Relaxed structures from a DFT study of an O vacancy near the interface of Hf0.5Zr0.5O2/SiO2 on Si(001)

They can include metastable forms and reference structures, such as a clean host or a free molecule. Learned potentials proposed many of the starting structures, and made any amorphous part.

A periodic cell (H8Hf34O259Si244Zr32, charge +1, net moment 1 μB), relaxed in HSE06:
577
Lattice="10.8885 10.8885 0 -10.8885 10.8885 0 1.0861 -0.355 38.0228" pbc="T T T"
O -8.03 13.609 0.146
O 2.868 13.61 0.148
O -2.562 8.103 0.197
O -2.56 18.992 0.209
Si -1.423 9.259 0.267
Si -6.853 14.731 0.294
Si 4.044 14.733 0.293
Si -1.421 20.148 0.276
Si 1.601 1.723 0.426
Si 2.01 7.049 0.391
Si -6.777 9.389 0.438
Si 4.111 9.381 0.437
Si 1.61 12.613 0.429
Si 2.014 17.942 0.389
Si -3.682 6.967 0.494
Si -3.675 17.853 0.511
Si -1.706 3.568 0.632
Si -3.376 12.679 0.587
Si 7.511 12.684 0.612
Si -1.704 14.456 0.627
Si 0.247 8.146 1.555
Si -8.055 10.94 1.632
Si 2.838 10.938 1.632
Si 0.25 19.034 1.559
Si 3.033 5.454 1.726
Si -2.401 10.897 1.721
Si 8.489 10.896 1.731
Si -5.212 13.664 1.668
Si 5.675 13.67 1.682
Si 3.035 16.344 1.723
Si -2.575 5.385 1.806
Si -5.246 8.188 1.75
Si 5.642 8.186 1.755
Si -2.569 16.268 1.814
Si 0.11 2.757 1.863
Si 0.112 13.646 1.86
Si -1.099 6.793 3.002
Si -9.356 9.533 3.009
Si 1.532 9.532 3.006
Si -6.613 12.265 2.988
Si 4.274 12.264 2.993
Si -1.095 17.679 3.008
Si 1.565 4.154 3.077
Si -6.54 6.797 3.131
Si 4.348 6.795 3.134
Si -3.85 9.566 3.054
Si 7.038 9.564 3.059
Si 1.567 15.043 3.074
Si -1.097 1.288 3.201
Si -3.958 4.111 3.17
Si -1.098 12.176 3.195
Si -3.96 14.992 3.166
Si -2.534 2.707 4.442
Si 0.217 5.487 4.445
Si -7.971 8.188 4.391
Si -2.479 8.163 4.378
Si 2.916 8.187 4.39
Si -5.253 10.912 4.389
Si 5.635 10.912 4.393
Si -7.955 13.626 4.387
Si -2.534 13.592 4.44
Si 2.932 13.626 4.387
Si 0.221 16.374 4.448
Si -2.478 19.049 4.38
Si -5.241 5.468 4.546
Si -10.626 10.834 4.506
Si 0.261 10.834 4.502
Si -5.241 16.352 4.544
Si -1.152 4.091 5.778
Si 4.256 4.08 5.81
Si -3.827 6.836 5.812
Si 1.571 6.844 5.784
Si -6.599 9.542 5.766
Si -1.148 9.496 5.801
Si 4.288 9.541 5.766
Si -3.902 12.25 5.784
Si -9.277 12.259 5.795
Si 1.609 12.259 5.794
Si 6.987 12.251 5.785
Si -1.152 14.977 5.776
Si 4.256 14.969 5.81
Si -3.827 17.721 5.811
Si 1.574 17.732 5.785
Si -1.148 20.384 5.803
Si 0.217 2.728 7.137
Si 2.913 5.472 7.14
Si -5.223 8.192 7.144
Si 5.665 8.19 7.142
Si -2.522 10.885 7.118
Si 8.367 10.886 7.119
Si -5.246 13.616 7.144
Si 0.216 13.616 7.137
Si 5.642 13.617 7.145
Si 2.915 16.361 7.141
Si -2.492 5.448 7.17
Si 0.211 8.157 7.17
Si -7.931 10.905 7.166
Si 2.956 10.905 7.165
Si -2.491 16.335 7.169
Si 0.212 19.046 7.17
Si -1.169 1.363 8.479
Si -3.886 4.083 8.502
Si 1.563 4.116 8.495
Si -6.59 6.811 8.495
Si -1.141 6.807 8.542
Si 4.297 6.81 8.494
Si -9.313 9.53 8.503
Si -3.858 9.548 8.507
Si 1.574 9.529 8.502
Si 7.03 9.548 8.505
Si -6.57 12.268 8.529
Si -1.17 12.25 8.479
Si 4.317 12.267 8.528
Si -3.885 14.97 8.501
Si 1.564 15.004 8.494
Si -1.141 17.695 8.541
Si 2.956 2.786 9.842
Si 0.172 10.869 9.832
Si 11.061 10.87 9.832
Si 2.956 13.674 9.842
Si -5.237 5.447 9.866
Si 0.213 5.443 9.891
Si 5.651 5.447 9.864
Si -7.932 8.183 9.863
Si -2.519 8.179 9.883
Si 2.955 8.182 9.862
Si 8.37 8.179 9.881
Si -5.19 10.914 9.875
Si 5.698 10.913 9.875
Si -2.537 13.597 9.859
Si 8.352 13.598 9.859
Si 0.214 16.332 9.89
Si 1.563 1.381 11.076
Si 1.564 12.269 11.076
Si -1.201 4.087 11.201
Si -3.898 6.819 11.223
Si 1.588 6.823 11.223
Si 6.99 6.819 11.221
Si -6.53 9.536 11.202
Si 4.358 9.535 11.202
Si -1.199 14.975 11.199
Si 1.589 17.712 11.222
Si 4.318 4.108 11.274
Si -1.18 9.541 11.269
Si 9.709 9.541 11.267
Si -3.858 12.249 11.292
Si 7.03 12.249 11.291
Si 4.319 14.996 11.275
Si 0.175 2.656 12.437
Si -7.918 10.977 12.405
Si 2.97 10.975 12.404
Si 0.177 13.545 12.436
Si -2.549 5.467 12.578
Si 2.968 5.52 12.61
Si -5.203 8.184 12.637
Si 0.222 8.176 12.582
Si 5.684 8.181 12.637
Si -2.547 16.356 12.573
Si 2.969 16.409 12.61
Si 0.223 19.066 12.581
Si -2.554 10.853 12.703
Si 8.334 10.853 12.702
Si -5.209 13.622 12.661
Si 5.68 13.622 12.662
Si 1.532 4.047 13.709
Si -9.219 9.609 13.748
Si 1.67 9.608 13.748
Si 1.534 14.935 13.709
Si -1.157 6.821 13.934
Si -6.608 12.208 13.931
Si -1.1 12.216 13.933
Si 4.281 12.205 13.929
Si 9.787 12.215 13.933
Si -1.157 17.71 13.93
Si -3.873 15.018 14.024
Si 7.013 15.016 14.03
Si -6.634 6.928 14.053
Si 4.255 6.925 14.055
Si -3.881 9.483 14.155
Si 7.006 9.482 14.153
Si 2.624 2.525 15.069
Si 0.045 5.183 15.066
Si 2.625 13.411 15.068
Si 0.046 16.073 15.064
Si 0.566 0.192 15.166
Si -2.163 2.974 15.193
Si -7.605 8.785 15.221
Si 3.282 8.782 15.221
Si -5.788 10.408 15.232
Si 5.1 10.406 15.232
Si 0.566 11.08 15.165
Si -2.162 13.866 15.189
Si -5.032 5.776 15.319
Si 5.86 5.772 15.319
Si -2.645 7.851 15.473
Si 8.244 7.851 15.468
O 1.566 1.403 15.608
O 1.567 12.29 15.608
O -1.047 4.088 15.675
O -1.046 14.979 15.673
O -3.822 6.769 15.778
O 7.067 6.77 15.776
H 0.829 5.806 16.155
H 0.83 16.698 16.152
O 3.047 3.337 16.413
O 3.052 14.22 16.413
O -2.722 13.108 16.526
O 8.171 13.101 16.531
O 0.326 10.261 16.57
H -5.509 10.835 16.633
H 5.379 10.834 16.633
O 0.327 21.152 16.572
O 5.136 5.401 16.732
O 2.501 8.665 16.693
O 5.123 16.306 16.731
O 2.505 19.559 16.695
O -1.978 8.108 16.965
O -1.974 18.999 16.958
Si 1.297 9.377 17.537
Si 1.299 20.267 17.538
O 6.48 14.464 17.928
Si 2.587 3.401 17.958
O -0.844 5.944 18.011
Si -3.022 13.625 18.024
Si 7.864 13.634 18.023
Si 2.587 14.288 17.956
O -4.413 14.444 17.953
O -0.847 16.831 18.004
O 1.071 4.008 18.094
Si 5.314 4.659 18.142
O 1.071 14.896 18.086
Si 5.311 15.556 18.136
Si -1.093 7.533 18.206
O 0.343 8.272 18.234
Si -1.091 18.42 18.198
O 0.346 19.157 18.228
O -1.663 3.506 18.509
O -1.662 14.392 18.509
O 3.824 4.222 18.64
Si -0.384 4.521 18.648
O -8.232 12.811 18.58
O 2.654 12.812 18.585
O 3.825 15.111 18.638
Si -0.384 15.409 18.643
O -8.916 10.276 18.708
O 1.978 10.276 18.701
O -3.398 12.404 18.989
O 7.468 12.432 19.005
O -4.965 5.595 19.319
O 5.926 5.593 19.321
Si -8.828 11.667 19.529
Si 2.06 11.663 19.529
O -1.858 18.659 19.641
O -1.858 7.767 19.651
O 0.557 1.273 19.916
O 0.554 12.15 19.915
O -4.236 10.109 20.008
O 6.647 10.126 20.01
O -0.174 4.756 20.229
O -0.168 15.648 20.222
Si -3.36 11.461 20.283
Si 7.528 11.473 20.285
O -1.774 11.15 20.501
O 9.117 11.157 20.479
Si -4.525 5.223 20.831
Si -4.52 16.12 20.834
O -7.961 11.514 20.882
O 2.93 11.505 20.879
Si -0.506 1.042 21.08
O -3.078 4.584 21.122
Si -0.503 11.928 21.086
O -3.07 15.487 21.128
Si -1.688 8.011 21.247
Si -1.679 18.907 21.234
Hf -4.894 8.821 21.322
Hf 6.002 8.835 21.328
O -4.542 6.688 21.544
O 6.349 6.703 21.535
O -5.605 15.082 21.485
O 5.273 15.076 21.475
O -0.521 8.966 21.64
O -0.513 19.869 21.616
O 3.265 5.798 21.721
O -3.828 12.135 21.668
O 7.084 12.136 21.683
O 3.249 16.684 21.707
Zr -1.176 4.491 21.832
Zr -1.164 15.383 21.831
O -0.869 2.426 21.918
O -6.742 8.27 21.947
O -0.853 13.318 21.92
O 4.159 8.278 21.962
O 7.862 8.594 22.045
O -1.565 6.608 22.112
O -3.038 8.584 22.052
O -1.549 17.51 22.105
O 2.851 3.191 22.211
Si 3.895 4.404 22.243
O 1.566 7.727 22.2
O 2.844 14.068 22.197
Si 3.879 15.287 22.222
O 1.552 18.614 22.198
O 0.146 0.309 22.375
Si 3.029 7.221 22.429
O 0.153 11.191 22.377
Si 3.016 18.107 22.418
O -5.449 10.273 22.62
O 5.447 10.288 22.632
Hf -7.766 11.971 22.786
Hf 3.13 11.96 22.783
O 0.377 4.809 23.194
Zr 0.698 9.256 23.165
O 0.392 15.704 23.19
Zr 0.694 20.151 23.154
O -8.298 10.008 23.313
O 2.597 10.005 23.318
Zr -3.316 6.652 23.373
Zr -3.303 17.551 23.36
Hf -4.306 11.77 23.558
Hf 6.588 11.792 23.57
O -6.012 12.828 23.605
O 4.877 12.835 23.618
O 1.581 1.861 23.759
O 1.593 12.737 23.759
O 3.845 4.622 23.902
O -4.428 5.02 23.899
O 3.834 15.513 23.88
O -4.421 15.937 23.881
Hf -0.459 1.593 23.968
O -2.049 4.904 24.009
Hf -0.45 12.467 23.977
O -2.477 12.893 24.043
O -2.033 15.791 23.982
O 3.346 7.227 24.099
O -5.025 7.626 24.098
O 5.884 7.64 24.113
O 8.405 12.938 24.069
O 3.332 18.117 24.094
Hf 1.845 3.863 24.216
Zr -6.449 9.231 24.166
Zr 4.449 9.227 24.169
Hf 1.842 14.741 24.214
O 0.581 7.852 24.721
O 0.578 18.756 24.72
Zr -0.471 6.053 24.781
O -2.17 7.49 24.827
O -0.249 10.669 24.8
O 10.622 10.686 24.802
Zr -0.467 16.942 24.779
O -2.171 18.359 24.837
O -4.66 10.191 24.945
Hf 5.041 5.953 25.048
O 6.255 10.209 24.954
Hf 5.005 16.834 25.015
O -7.194 11.242 25.142
O 3.718 11.227 25.143
Zr -3.377 14.533 25.072
Zr 7.511 14.554 25.136
O 0.105 3.089 25.314
O 0.125 13.973 25.313
O 1.37 5.498 25.506
O 1.385 16.399 25.498
O -4.319 12.604 25.562
O 6.577 12.628 25.585
Zr -6.353 13.109 25.761
Zr 4.535 13.088 25.767
O 2.701 3.037 25.943
O 2.717 13.922 25.936
O -5.298 14.936 25.989
O 5.561 14.949 26.012
Hf 2.15 7.331 26.065
O -7.196 8.796 26.081
O 3.704 8.778 26.077
Hf 2.141 18.24 26.053
O -4.192 6.312 26.342
O 6.695 6.306 26.395
O 3.752 6.049 26.571
O -2.257 9.79 26.584
O 8.63 9.778 26.592
O 3.76 16.958 26.577
O -1.148 6.005 26.653
O -1.097 16.923 26.663
Hf -2.582 7.63 26.824
Hf 8.301 7.602 26.843
Hf -0.344 10.475 26.843
Hf 10.542 10.456 26.839
Zr -4.058 10.675 26.809
Zr 6.842 10.672 26.814
O 1.266 9.135 26.929
O 1.481 11.687 26.938
O 1.267 20.038 26.94
O 1.461 0.806 26.953
Zr -7.859 10.498 26.979
Zr 3.029 10.468 26.973
O -2.89 14.668 26.97
O -0.953 1.496 27.141
O -2.975 3.744 27.118
O -0.929 12.386 27.135
Hf 0.939 2.748 27.197
Hf 0.955 13.629 27.213
O -6.171 11.807 27.398
O 4.728 11.769 27.407
O -4.355 8.831 27.618
O 6.518 8.853 27.646
Zr -4.45 5.034 27.906
Zr -4.386 15.834 27.954
O 1.888 6.877 28.104
O -0.941 7.923 28.095
O 1.866 17.792 28.103
O -0.931 18.839 28.112
O -3.608 12.068 28.229
O -0.499 3.949 28.257
O 7.291 12.077 28.273
O -0.464 14.842 28.261
O 2.251 3.753 28.395
O 2.346 14.646 28.37
Hf -1.999 13.43 28.458
Hf 8.92 13.396 28.468
O -5.973 14.578 28.519
Zr 3.353 5.475 28.565
O -2.903 6.171 28.623
Zr 3.302 16.44 28.577
O -2.86 17.084 28.61
O 5.135 14.51 28.656
Hf -0.958 5.882 28.818
Hf -0.927 16.777 28.822
O 5.197 6.416 28.918
O -5.732 6.464 28.913
O 2.787 9.663 28.931
O -0.261 10.335 28.939
O 10.601 10.364 28.942
Zr 0.826 8.514 29.043
O -8.128 9.725 28.972
Zr 0.801 19.436 29.065
Zr 5.575 12.638 29.308
Zr -5.28 12.803 29.266
O 0.923 12.787 29.438
O 0.845 1.9 29.482
Hf 5.76 8.339 29.472
Hf -5.105 8.382 29.463
O -3.583 14.376 29.482
O -5.477 10.492 29.694
O 5.374 10.461 29.746
O -7.161 12.41 29.951
O 3.693 12.352 29.968
O 0.162 6.947 30.184
O 0.184 17.843 30.192
Hf 2.335 2.966 30.293
O -1.62 12.771 30.334
Hf 2.371 13.869 30.277
O 2.875 5.092 30.445
O -3.497 8.237 30.447
O 9.16 12.797 30.381
O 2.857 16.011 30.44
O 7.362 8.225 30.473
Hf 3.54 10.32 30.614
Hf -7.266 10.388 30.6
Zr 0.001 11.394 30.654
Zr 10.885 11.367 30.691
O -1.355 4.65 30.821
O -1.313 15.544 30.826
O -6.45 8.511 30.982
O 4.405 8.468 30.986
O 0.971 9.361 30.954
O 0.859 20.267 30.983
O -5.04 13.402 31.324
O 5.913 13.386 31.312
Zr -2.958 14.148 31.491
Zr 7.963 14.082 31.623
O 1.963 0.859 31.678
O 1.966 11.732 31.696
O 1.049 3.692 31.756
O 1.087 14.562 31.752
Si -0.312 4.515 32.039
Si -3.159 8.425 32.014
Si 7.718 8.401 32.034
Si -0.281 15.378 32.048
O 3.503 3.38 32.141
O -3.819 4.935 32.133
O 3.568 14.295 32.09
Hf 0.295 7.879 32.225
O -3.801 15.835 32.176
Hf 0.278 18.742 32.239
O -1.694 7.879 32.259
O -1.005 10.989 32.347
O 2.416 18.107 32.34
O -1.71 18.727 32.273
O 2.41 7.212 32.355
O 7.49 9.945 32.435
O -3.418 9.966 32.402
O 9.88 11.033 32.399
Zr 2.517 5.184 32.567
Si -6.058 13.491 32.596
Si 4.867 13.495 32.581
Zr 2.545 16.078 32.567
O 0.335 5.83 32.694
O -3.062 12.604 32.701
O 0.369 16.699 32.696
O -4.355 7.6 32.831
O -7.68 9.846 32.768
O 3.236 9.846 32.797
O 7.793 12.567 32.827
O 6.516 7.597 32.863
Hf -6.813 7.97 33.042
Si -2.47 11.143 33.011
O -6.625 12.004 32.951
O 4.276 12.025 32.955
O 4.753 16.86 33.034
O 4.748 5.956 33.057
Hf 4.076 7.953 33.06
Si 8.422 11.107 33.082
Si -8.136 11.368 33.074
Si 2.771 11.373 33.084
O -1.125 3.6 33.158
Si 6.394 5.947 33.205
Si -4.488 5.953 33.166
O -1.089 14.484 33.165
O -5.456 14.199 33.931
O 5.454 14.203 33.925
O 0.306 8.721 34.014
O 0.287 19.611 34.016
O 1.932 0.786 34.391
O 1.95 11.68 34.4
O 2.438 5.231 34.513
O 2.462 16.127 34.511
O -3.671 5.834 34.57
O -2.614 10.97 34.63
O -3.683 16.729 34.609
O 8.285 10.918 34.697
Si -0.886 3.433 34.832
Si -0.878 14.33 34.828
O 3.427 7.635 34.909
O 3.435 18.536 34.896
O 0.64 2.885 35.157
O 0.647 13.778 35.17
O -1.616 7.46 35.319
O -2.072 13.396 35.337
O 8.823 13.372 35.343
O -1.617 18.349 35.339
O 3.498 2.528 35.41
O -1.248 4.903 35.374
O 3.507 13.432 35.408
O -1.239 15.8 35.378
Si 1.97 1.948 35.534
Si 2.452 6.482 35.543
Si -0.13 8.148 35.451
Si 1.98 12.845 35.539
Si -5.766 13.681 35.465
Si 5.132 13.682 35.461
Si 2.465 17.383 35.537
Si -0.131 19.037 35.459
Si -2.391 6.061 35.56
O -4.668 12.468 35.595
O 6.221 12.46 35.593
Si -2.387 16.946 35.58
Si -3.058 12.141 35.653
Si 7.828 12.126 35.676
O 0.945 7.001 35.815
O 0.955 17.895 35.805
O -0.083 9.226 36.69
O -5.446 14.683 36.708
O 5.459 14.68 36.707
O -0.077 20.113 36.7
O 1.882 1.258 36.992
O 2.875 5.914 37
O 1.896 12.15 36.995
O 2.886 16.813 36.994
O -3.018 6.007 37.052
O -3.007 16.883 37.074
H -5.047 9.607 37.248
H 5.84 9.597 37.246
O -2.723 11.693 37.153
O 8.147 11.701 37.183
H -0.155 3.62 37.313
H -0.15 14.521 37.314
O -6.777 7.905 37.984
O 4.111 7.897 37.984
